Relaxed structures from a DFT study of interstitial Cl in amorphous In2O3

They can include metastable forms and reference structures, such as a clean host or a free molecule. Learned potentials proposed many of the starting structures, and made any amorphous part.

A periodic cell (ClIn72O108, charge -1), relaxed in r2SCAN:
181
Lattice="13.4333 0 0 0 13.4333 0 0 0 13.4333" pbc="T T T"
O 11.93 0.404 0.099
O 6.817 3.092 0.229
In 9.932 6.758 0.176
In 2.004 10.796 0.193
In 7.531 1.163 0.339
In 9.834 10.208 0.33
O 1.065 3.99 0.363
O 5.538 7.375 0.371
O 3.949 4.691 0.721
In 12.554 4.806 0.808
In 12.566 11.885 0.832
O 11.197 8.413 1.043
O 3.023 12.42 0.956
O 0.512 9.613 1.128
In 7.972 4.437 1.304
O 5.967 13.408 1.309
O 1.092 1.422 1.431
In 2.722 2.893 1.379
In 7.249 8.345 1.368
O 6.032 10.146 1.441
O 3.414 9.634 1.516
In 10.527 1.204 1.587
O 12.026 2.894 1.665
O 8.411 6.561 1.716
In 7.444 11.802 1.764
O 10.908 5.47 1.946
O 0.124 6.512 1.911
O 8.547 9.902 2.038
O 10.853 11.383 1.962
O 8.615 0.298 2.129
In 4.901 6.218 2.06
In 1.93 8.258 2.058
O 9.185 3.039 2.348
O 0.324 12.152 2.514
O 6.387 4.892 2.626
In 2.077 13.233 2.64
O 3.541 1.446 2.748
In 11.63 7.258 2.746
O 3.007 6.61 2.793
In 4.662 10.48 3.036
In 13.388 2.167 3.166
O 1.81 3.565 3.169
O 11.728 0.747 3.265
O 6.314 7.631 3.282
In 5.266 0.396 3.353
O 6.429 2.12 3.36
In 1.235 5.558 3.449
In 10.087 10.032 3.432
In 10.719 3.934 3.533
O 6.305 11.897 3.581
O 3.593 12.176 3.849
In 8.35 1.6 3.91
O 9.98 7.933 3.907
In 8.151 6.73 3.98
O 1.436 8.798 4.019
In 12.367 12.394 4.094
O 12.714 3.879 4.279
O 1.205 0.964 4.432
In 6.067 3.927 4.447
O 11.865 10.416 4.401
O 12.544 7.051 4.544
In 2.986 2.37 4.604
O 9.568 5.265 4.752
O 4.699 9.384 4.788
O 10.002 2.425 4.887
O 9.017 10.801 4.979
O 4.132 4.09 5.084
In 13.048 8.986 5.196
O 7.867 0.263 5.444
O 4.557 1.008 5.397
O 1.464 5.612 5.422
In 7.253 11.742 5.437
O 6.808 5.708 5.452
In 5.872 7.783 5.594
In 2.79 8.839 5.558
Cl 0.887 11.485 5.676
In 10.806 6.715 5.787
O 7.236 2.91 5.878
O 8.009 8.017 5.909
In 3.636 12.255 5.995
O 12.165 13.278 6.103
In 0.188 4.143 6.274
O 1.983 2.815 6.422
In 10.869 1.548 6.494
In 3.2 5.264 6.519
O 3.86 7.265 6.484
In 0.633 0.78 6.554
In 8.437 4.365 6.609
In 6.377 1.102 6.662
O 11.249 8.579 6.662
In 9.288 9.606 6.671
O 5.577 12.233 6.731
O 0.882 8.57 6.766
O 12.254 5.593 6.919
O 3.14 10.38 6.949
O 12.728 2.421 7.137
O 2.518 0.081 7.213
O 7.739 10.964 7.35
O 9.545 5.979 7.418
In 3.251 1.881 7.813
O 9.891 3.137 7.771
O 6.021 8.139 7.801
O 1.477 5.258 7.899
In 0.343 6.96 7.966
O 10.322 0.28 8.093
O 5.245 2.181 8.132
In 7.798 7.073 8.095
O 10.42 10.939 8.06
In 1.516 10.095 8.274
In 12.007 12.297 8.257
In 5.966 10.762 8.4
O 7.559 0.69 8.485
In 11.04 4.839 8.476
O 4.057 5.183 8.514
O 7.336 4.922 8.555
O 9.099 8.595 8.615
O 0.167 0.307 8.692
In 4.138 7.824 8.695
In 11.216 8.869 8.833
In 8.848 12.143 8.773
O 12.907 10.304 8.871
O 1.998 8.127 9.075
In 9.311 1.692 9.329
In 5.589 4.058 9.292
O 12.189 6.991 9.3
O 2.124 2.65 9.373
O 4.462 9.82 9.38
O 12.831 4.16 9.481
In 13.006 2.135 9.552
In 2.276 4.8 9.733
O 1.906 11.378 9.828
O 5.524 12.41 9.76
In 6.155 0.948 10.021
O 7.718 10.733 10.024
O 7.684 7.056 10.384
O 10.342 5.007 10.465
O 12.155 12.477 10.459
O 11.099 1.775 10.583
In 3.823 11.393 10.638
O 8.959 13.178 10.63
O 5.016 2.541 10.699
O 8.34 2.938 10.692
In 8.213 5.047 10.701
O 3.95 7.119 10.731
In 8.536 8.953 10.812
O 10.648 9.29 10.817
In 0.896 12.912 10.766
In 12.452 5.593 10.977
O 1.143 5.994 11.092
In 12.396 10.487 11.13
In 2.062 8.105 11.217
In 2.844 2.018 11.262
O 6.102 5.028 11.305
O 0.677 1.528 11.411
O 3.072 13.364 11.357
O 3.152 4.151 11.543
In 5.846 7.116 11.6
O 0.114 8.842 11.561
In 7.058 11.873 11.62
O 6.388 9.091 11.843
In 10.681 13.329 11.807
In 10.151 3.222 11.941
O 6.432 0.462 12.078
O 3.056 9.809 12.076
O 12.133 3.704 12.449
O 5.093 11.521 12.4
O 0.479 11.743 12.548
In 5.131 3.635 12.61
O 11.185 11.309 12.687
O 11.964 6.404 12.836
O 9.04 4.942 12.879
In 2.29 5.451 12.941
O 8.816 8.456 12.981
O 9.538 1.512 13.114
O 3.791 1.986 13.211
In 4.859 9.56 13.22
In 4.462 13.377 13.208
In 13.267 2.043 13.28
O 8.308 11.714 13.279
O 1.87 7.423 13.362
In 13.101 8.089 13.42

A periodic cell (ClIn72O108, charge -1), relaxed in HSE06:
181
Lattice="13.4333 0 0 0 13.4333 0 0 0 13.4333" pbc="T T T"
In 13.125 8.063 0.004
O 11.924 0.408 0.093
O 6.827 3.094 0.22
In 9.946 6.76 0.185
In 2.01 10.782 0.194
In 7.537 1.169 0.327
In 9.839 10.214 0.347
O 1.068 3.98 0.359
O 5.563 7.38 0.356
O 3.944 4.679 0.692
In 12.557 4.794 0.814
In 12.556 11.908 0.832
O 3.011 12.415 0.95
O 11.227 8.37 1.053
O 0.561 9.572 1.134
In 7.985 4.434 1.297
O 5.972 13.417 1.306
O 1.094 1.416 1.431
In 2.72 2.871 1.367
In 7.267 8.342 1.378
O 3.434 9.639 1.523
O 6.034 10.137 1.455
In 10.529 1.234 1.576
O 12.047 2.876 1.647
O 8.423 6.55 1.707
In 7.429 11.8 1.761
O 0.139 6.475 1.939
O 10.927 5.447 1.967
In 4.936 6.21 2.021
O 8.547 9.912 2.044
O 10.875 11.324 1.956
O 8.622 0.307 2.113
In 1.962 8.266 2.067
O 9.197 3.049 2.354
O 0.318 12.165 2.507
O 6.378 4.863 2.595
In 2.081 13.225 2.638
O 3.54 1.434 2.747
O 3.054 6.622 2.752
In 11.634 7.228 2.761
O 1.814 3.548 3.147
In 4.675 10.463 3.059
O 11.724 0.725 3.236
In 13.379 2.149 3.161
O 6.34 7.615 3.252
In 5.27 0.406 3.352
O 6.444 2.117 3.385
In 1.342 5.545 3.401
In 10.08 10.028 3.45
In 10.7 3.936 3.567
O 6.304 11.904 3.582
In 8.358 1.582 3.888
O 9.972 7.937 3.888
O 3.594 12.159 3.852
In 8.159 6.752 3.991
O 1.447 8.767 4.034
In 12.373 12.397 4.096
O 12.674 3.809 4.297
O 1.21 0.983 4.434
In 6.065 3.936 4.436
O 11.853 10.432 4.423
In 2.99 2.373 4.598
O 12.5 7.09 4.574
O 9.568 5.28 4.773
O 4.69 9.322 4.78
O 9.982 2.401 4.891
O 4.125 4.112 5.032
O 8.989 10.784 4.987
In 13.048 9.001 5.185
O 7.836 0.287 5.437
O 4.564 1.015 5.377
O 1.454 5.591 5.377
O 6.802 5.72 5.42
In 7.258 11.769 5.438
In 5.864 7.746 5.618
In 2.782 8.837 5.577
Cl 0.887 11.5 5.646
In 10.79 6.731 5.814
O 7.192 2.954 5.918
O 7.994 8.023 5.919
In 3.619 12.282 5.989
O 12.168 13.293 6.092
In 0.167 4.164 6.243
O 2.018 2.88 6.414
In 0.619 0.788 6.549
In 10.886 1.563 6.495
In 3.171 5.239 6.504
O 3.815 7.252 6.517
In 8.426 4.372 6.628
In 6.37 1.13 6.661
O 11.201 8.592 6.677
In 9.254 9.614 6.689
O 5.56 12.238 6.709
O 0.849 8.591 6.776
O 12.233 5.593 6.93
O 3.097 10.401 6.933
O 12.747 2.432 7.114
O 2.512 0.135 7.175
O 9.528 5.972 7.436
O 7.736 11.009 7.363
In 3.236 1.928 7.813
O 9.893 3.139 7.768
O 6.002 8.03 7.797
O 1.451 5.299 7.885
In 0.333 6.987 7.976
O 10.33 0.294 8.086
In 7.802 7.069 8.128
O 10.415 10.958 8.065
O 5.23 2.122 8.159
In 1.489 10.123 8.275
In 12 12.309 8.276
In 5.969 10.883 8.405
O 7.563 0.697 8.5
In 11.038 4.822 8.477
O 3.988 4.956 8.466
O 7.326 4.916 8.579
O 9.072 8.613 8.626
O 0.144 0.309 8.686
In 4.12 7.917 8.682
In 11.197 8.887 8.826
In 8.866 12.155 8.793
O 12.895 10.32 8.879
O 1.995 8.184 9.086
In 9.324 1.691 9.331
In 5.59 4.041 9.296
O 12.197 7.024 9.306
O 4.499 9.879 9.342
O 2.082 2.607 9.386
O 12.822 4.147 9.494
In 13.024 2.127 9.571
In 2.229 4.751 9.701
O 1.916 11.402 9.823
O 5.497 12.442 9.777
In 6.156 0.951 10.023
O 7.724 10.767 10.049
O 7.704 7.055 10.408
O 10.351 5.019 10.457
O 12.177 12.464 10.478
O 11.115 1.775 10.58
In 3.818 11.393 10.649
O 9.001 13.194 10.627
O 5.032 2.538 10.71
O 8.384 2.954 10.689
In 8.22 5.047 10.717
O 3.972 7.145 10.67
In 8.529 8.966 10.821
O 10.636 9.308 10.796
In 0.895 12.897 10.795
In 12.449 5.607 10.965
O 1.146 5.985 11.06
In 12.381 10.472 11.144
In 2.062 8.091 11.219
In 2.847 2.003 11.265
O 6.1 5.031 11.307
O 0.679 1.505 11.43
O 3.072 13.359 11.379
O 3.132 4.13 11.515
In 5.845 7.119 11.58
O 0.124 8.855 11.596
In 7.058 11.876 11.644
O 6.388 9.083 11.841
In 10.707 13.337 11.799
In 10.169 3.226 11.935
O 6.452 0.453 12.074
O 3.07 9.796 12.082
O 5.094 11.521 12.402
O 12.136 3.696 12.457
In 5.135 3.631 12.608
O 0.481 11.731 12.574
O 11.181 11.312 12.691
O 11.982 6.389 12.839
O 9.06 4.948 12.879
In 2.28 5.418 12.913
O 8.847 8.468 12.989
O 9.542 1.531 13.117
O 3.8 1.978 13.207
In 4.878 9.563 13.227
In 4.458 13.369 13.219
In 13.267 2.041 13.287
O 1.877 7.383 13.343
O 8.296 11.698 13.293
